Relaxed surfaces of SiTa3B4 (P-6m2)

Miller indices refer to the conventional cell with roughly a = 3.1 Å, c = 10.2 Å. A slab's termination, or an adsorbate's site, needn't be the most stable one. Unless it was free, the lattice is the bulk crystal's, which may come from another functional.

A (0001) slab with B4Si3Ta beyond the crystal's formula (B16Si6Ta10), relaxed in r2SCAN:
32
Lattice="3.1421 0 0 0 5.4422 0 0 0 35.1432" pbc="T T F"
Si 0 1.412 7.563
Si 1.571 5.322 8.654
Ta 1.571 2.664 9.363
B 1.571 0.855 10.806
B 1.571 4.526 10.812
B 0 1.782 10.901
B 0 3.605 10.867
Ta 1.571 2.696 12.543
Ta 0 5.405 12.515
B 1.571 0.882 14.149
B 0 1.788 14.144
B 1.571 4.504 14.13
B 0 3.596 14.161
Ta 1.571 2.693 15.729
Ta 0 5.412 15.7
Si 0 1.765 17.572
Si 1.571 4.52 17.572
Ta 1.571 2.693 19.414
Ta 0 5.412 19.444
B 1.571 0.882 20.995
B 0 1.788 20.999
B 0 3.596 20.982
B 1.571 4.504 21.013
Ta 1.571 2.696 22.6
Ta 0 5.405 22.628
B 0 1.782 24.242
B 1.571 0.855 24.338
B 0 3.605 24.276
B 1.571 4.526 24.331
Ta 1.571 2.664 25.78
Si 1.571 5.322 26.489
Si 0 1.412 27.58

A (0001) slab with B4Ta beyond the crystal's formula (B8SiTa4), relaxed in r2SCAN:
13
Lattice="3.1421 0 0 -1.571 2.7211 0 0 0 28.329" pbc="T T F"
B 1.571 0.907 7.485
B 0 1.814 7.488
Ta 0 0 9.11
B 1.571 0.907 10.737
B 0 1.814 10.72
Ta 0 0 12.299
Si 0 1.814 14.165
Ta 0 0 16.03
B 1.571 0.907 17.592
B 0 1.814 17.609
Ta 0 0 19.219
B 1.571 0.907 20.844
B 0 1.814 20.841
